Relaxed structures: P63/mmc Zr3Al3C5(0001) on Pm-3n V3Si(111)

4 cells of Zr3Al3C5(0001) on 1 of V3Si(111), with [1-210] along [10-1]; the film is strained by −1.2% and −1.2% in the plane and +0.8% along its normal. The learned potential PET-MAD placed the film on the substrate, for up to three pairs of terminations. DFT then relaxed up to 6 Å on each side of the interface, with the rest of the substrate held and the rest of the film rigid, and the same atoms of each slab alone.

The interface (12 Al, 20 C, 9 Si, 27 V and 12 Zr atoms), relaxed in r2SCAN+rVV10:
80
Lattice="6.6093 0 0 -3.3046 5.7238 0 0 0 38.4" pbc="T T F"
Si 3.299 5.721 6.747
V 4.011 0.425 7.321
V 1.659 2.029 7.319
V 4.231 3.269 7.318
Si -0.003 3.816 8.072
V 1.681 0.085 8.556
V 5.691 1.418 8.556
V 2.534 4.222 8.558
Si 3.301 1.909 9.284
V 0.835 2.348 9.937
V -1.693 3.824 9.94
V 0.85 5.278 9.938
Si 6.607 0 10.581
V 2.471 0.471 11.274
V 4.965 1.905 11.273
V 2.477 3.35 11.274
Si 0 3.816 11.927
V 4.957 0 12.601
V 0.826 1.431 12.601
V -2.478 4.293 12.601
Si 3.306 1.909 13.282
V -0.827 2.354 13.968
V 1.681 3.828 13.965
V -0.851 5.264 13.967
Si 0 0 14.625
V 4.162 0.453 15.247
V 1.618 1.892 15.247
V 4.136 3.378 15.249
Si 0.001 3.816 15.925
V -0.779 1.425 16.73
V 2.462 4.336 16.731
V -1.681 5.689 16.733
Si 3.306 1.908 17.033
V 1.133 2.693 17.929
V -1.538 3.397 17.929
V 0.405 5.358 17.928
Al 1.626 0.684 19.459
Al 5.208 1.065 19.457
Al 3.087 3.974 19.459
Al 0.002 3.816 19.861
C 3.469 0.051 20.168
C 1.615 2.697 20.169
C 4.835 2.978 20.17
C -3.303 5.722 20.495
Zr 3.311 1.903 21.77
Zr 0.051 1.863 21.908
Zr -1.707 4.75 21.91
Zr 1.674 4.826 21.909
C 1.668 0.955 23.141
C 4.954 0.959 23.141
C 0.004 3.813 23.148
C 3.308 3.805 23.142
Zr 3.303 0.005 24.537
Zr 1.665 2.862 24.538
Zr 4.96 2.851 24.536
Zr -3.301 5.722 24.565
C 0.008 1.905 25.938
C 3.312 1.905 25.938
C -1.644 4.766 25.938
C 1.66 4.766 25.938
Zr 1.66 0.951 27.203
Zr 4.965 0.951 27.203
Zr 0.008 3.813 27.203
Zr 3.312 3.813 27.203
C -1.645 2.86 28.633
C 1.66 2.86 28.633
C -3.297 5.722 28.633
C 0.007 5.722 28.633
Al 0.007 1.907 29.523
Al 3.312 1.907 29.523
Al -1.645 4.769 29.523
Al 1.66 4.769 29.523
C 0.009 1.901 31.489
C 3.313 1.901 31.489
C -1.644 4.762 31.489
C 1.661 4.762 31.489
Al -1.644 2.855 31.709
Al 1.66 2.855 31.709
Al -3.297 5.716 31.709
Al 0.008 5.716 31.709

The strained slab of P63/mmc Zr3Al3C5(0001) alone (12 Al, 20 C and 12 Zr atoms), relaxed in r2SCAN+rVV10:
44
Lattice="6.6093 0 0 -3.3046 5.7238 0 0 0 25.6" pbc="T T F"
Al 1.657 0.955 6.757
Al 4.963 0.955 6.757
Al 0.005 3.817 6.758
Al 3.31 3.817 6.757
C 0.006 0.001 7.328
C 3.31 0.001 7.327
C -1.647 2.863 7.327
C 1.658 2.863 7.327
Zr 0.003 1.91 9.021
Zr 3.307 1.911 9.021
Zr -1.65 4.772 9.021
Zr 1.655 4.772 9.021
C 1.656 0.956 10.254
C 4.96 0.956 10.254
C 0.003 3.818 10.254
C 3.308 3.818 10.254
Zr 0.003 0.002 11.658
Zr 3.308 0.002 11.658
Zr -1.649 2.864 11.658
Zr 1.656 2.864 11.658
C 0.002 1.91 13.052
C 3.307 1.91 13.052
C -1.65 4.772 13.052
C 1.655 4.772 13.052
Zr 1.655 0.956 14.317
Zr 4.959 0.956 14.317
Zr 0.002 3.818 14.317
Zr 3.307 3.818 14.317
C 0.002 0.004 15.747
C 3.307 0.004 15.747
C -1.65 2.866 15.747
C 1.654 2.866 15.747
Al 0.002 1.912 16.637
Al 3.307 1.912 16.637
Al -1.65 4.774 16.637
Al 1.654 4.774 16.637
C 0.003 1.906 18.603
C 3.308 1.906 18.603
C -1.649 4.768 18.603
C 1.655 4.768 18.603
Al -1.65 2.86 18.823
Al 1.655 2.86 18.823
Al -3.302 5.722 18.823
Al 0.003 5.722 18.823

The interface (12 Al, 20 C, 9 Si, 27 V and 12 Zr atoms), relaxed in r2SCAN+rVV10:
80
Lattice="6.6093 0 0 -3.3046 5.7238 0 0 0 38.4" pbc="T T F"
V 3.938 0.502 6.994
V 1.762 2.041 6.996
V 4.19 3.163 6.995
Si -0.005 3.814 7.599
V 1.673 0.099 8.158
V 5.681 1.404 8.159
V 2.55 4.22 8.158
Si 3.301 1.906 8.986
V 0.807 2.342 9.513
V -1.685 3.852 9.514
V 0.87 5.253 9.511
Si 6.606 0 10.198
V 2.467 0.461 10.899
V 4.975 1.906 10.897
V 2.47 3.357 10.897
Si -0.002 3.815 11.524
V 4.957 0 12.204
V 0.826 1.431 12.204
V -2.478 4.293 12.204
Si 3.305 1.908 12.893
V -0.833 2.354 13.563
V 1.682 3.826 13.56
V -0.854 5.266 13.562
Si 6.607 0.001 14.251
V 4.15 0.429 14.874
V 1.598 1.917 14.874
V 4.162 3.383 14.874
Si -0.001 3.816 15.529
V -0.812 1.516 16.269
V 2.398 4.264 16.268
V -1.586 5.671 16.266
Si 3.305 1.909 16.663
V 1.084 2.594 17.538
V -1.603 3.488 17.543
V 0.514 5.367 17.541
Si 0.002 0 17.946
Al 1.836 0.823 19.305
Al 4.98 1.18 19.303
Al 3.096 3.723 19.304
Al 0 3.816 19.493
C -0.001 0 19.987
C 3.478 0.016 20
C 1.577 2.704 20.002
C 4.856 3.006 19.999
Zr 0.029 1.894 21.655
Zr 3.304 1.908 21.656
Zr -1.681 4.752 21.654
Zr 1.651 4.804 21.653
C 1.651 0.956 22.897
C 4.957 0.952 22.897
C 0 3.816 22.887
C 3.307 3.817 22.897
Zr 0 0 24.308
Zr 3.299 0 24.304
Zr -1.649 2.858 24.304
Zr 1.654 2.868 24.304
C 0.002 1.907 25.695
C 3.307 1.907 25.695
C -1.65 4.769 25.695
C 1.655 4.769 25.695
Zr 1.654 0.953 26.96
Zr 4.959 0.953 26.96
Zr 0.002 3.815 26.96
Zr 3.307 3.815 26.96
C 0.002 0.001 28.39
C 3.306 0.001 28.39
C -1.651 2.863 28.39
C 1.654 2.863 28.39
Al 0.002 1.909 29.28
Al 3.306 1.909 29.28
Al -1.651 4.771 29.28
Al 1.654 4.771 29.28
C 0.003 1.903 31.245
C 3.308 1.903 31.245
C -1.649 4.765 31.245
C 1.655 4.765 31.245
Al -1.65 2.857 31.466
Al 1.655 2.857 31.466
Al -3.302 5.719 31.466
Al 0.002 5.719 31.466

The interface (12 Al, 20 C, 9 Si, 27 V and 12 Zr atoms), relaxed in r2SCAN+rVV10:
80
Lattice="6.6093 0 0 -3.3046 5.7238 0 0 0 38.4" pbc="T T F"
Si 3.299 5.721 6.69
V 4.011 0.425 7.264
V 1.659 2.029 7.263
V 4.231 3.269 7.261
Si -0.003 3.816 8.015
V 1.681 0.085 8.5
V 5.691 1.418 8.499
V 2.534 4.222 8.501
Si 3.301 1.909 9.227
V 0.835 2.348 9.881
V -1.693 3.824 9.884
V 0.85 5.278 9.882
Si 6.607 0 10.525
V 2.471 0.471 11.217
V 4.965 1.905 11.216
V 2.477 3.35 11.217
Si 0 3.816 11.87
V 4.957 0 12.545
V 0.826 1.431 12.545
V -2.478 4.293 12.545
Si 3.306 1.909 13.209
V -0.838 2.362 13.915
V 1.679 3.815 13.911
V -0.84 5.269 13.917
Si -3.305 5.723 14.556
V 4.157 0.473 15.199
V 1.639 1.887 15.203
V 4.123 3.362 15.203
Si 0.004 3.814 15.878
V 1.629 0.013 16.608
V 5.788 1.4 16.609
V 2.506 4.311 16.614
Si 3.308 1.907 17.046
V 1.09 2.742 17.962
V -1.466 3.408 17.964
V 0.389 5.29 17.963
Al 1.679 0.712 19.456
Al 5.16 1.086 19.453
Al 3.093 3.908 19.46
C 3.478 0.016 19.87
C 1.591 2.7 19.872
C 4.862 2.99 19.872
C -3.298 5.717 20.007
Al 0.006 3.811 20.216
Al 3.348 0.104 21.894
Al 1.735 2.77 21.895
Al 4.851 2.831 21.894
Al -3.298 5.717 21.917
C 0.006 3.811 22.471
C 1.673 0.936 22.747
C 4.967 0.967 22.747
C 3.293 3.803 22.747
Zr 0.009 1.888 24.194
Zr 3.316 1.899 24.238
Zr -1.649 4.769 24.193
Zr 1.674 4.765 24.193
C -1.643 2.854 25.48
C 1.662 2.854 25.48
C -3.295 5.716 25.48
C 0.009 5.716 25.48
Zr 1.662 0.946 26.875
Zr 4.966 0.946 26.875
Zr 0.009 3.808 26.875
Zr 3.314 3.808 26.875
C 0.01 1.898 28.28
C 3.315 1.898 28.28
C -1.642 4.76 28.28
C 1.662 4.76 28.28
Zr -1.644 2.853 29.506
Zr 1.66 2.853 29.506
Zr -3.296 5.715 29.506
Zr 0.008 5.715 29.506
C 1.663 0.948 31.285
C 4.968 0.948 31.285
C 0.011 3.809 31.285
C 3.316 3.809 31.285
Al 0.009 1.902 31.746
Al 3.313 1.902 31.746
Al -1.644 4.763 31.746
Al 1.661 4.763 31.746

The strained slab of P63/mmc Zr3Al3C5(0001) alone (12 Al, 20 C and 12 Zr atoms), relaxed in r2SCAN+rVV10:
44
Lattice="6.6093 0 0 -3.3046 5.7238 0 0 0 25.6" pbc="T T F"
Al 1.664 0.946 6.766
Al 4.968 0.946 6.766
Al 0.011 3.808 6.766
Al 3.316 3.808 6.766
C -1.643 2.856 6.98
C 1.661 2.855 6.98
C -3.296 5.717 6.98
C 0.009 5.717 6.98
Al -1.642 2.855 8.947
Al 1.663 2.855 8.947
Al -3.294 5.716 8.947
Al 0.01 5.716 8.947
C 1.663 0.946 9.836
C 4.968 0.946 9.836
C 0.011 3.808 9.836
C 3.315 3.808 9.836
Zr 0.011 1.9 11.262
Zr 3.316 1.9 11.262
Zr -1.641 4.762 11.262
Zr 1.663 4.761 11.262
C -1.641 2.853 12.584
C 1.664 2.853 12.584
C -3.293 5.715 12.584
C 0.012 5.715 12.584
Zr 1.664 0.945 13.979
Zr 4.969 0.945 13.979
Zr 0.012 3.807 13.979
Zr 3.316 3.807 13.979
C 0.012 1.897 15.383
C 3.317 1.897 15.383
C -1.64 4.759 15.383
C 1.665 4.759 15.383
Zr -1.642 2.852 16.609
Zr 1.663 2.852 16.609
Zr -3.294 5.714 16.609
Zr 0.011 5.714 16.609
C 1.666 0.946 18.388
C 4.97 0.946 18.388
C 0.013 3.808 18.388
C 3.318 3.808 18.388
Al 0.011 1.9 18.849
Al 3.316 1.9 18.849
Al -1.641 4.762 18.849
Al 1.663 4.762 18.849
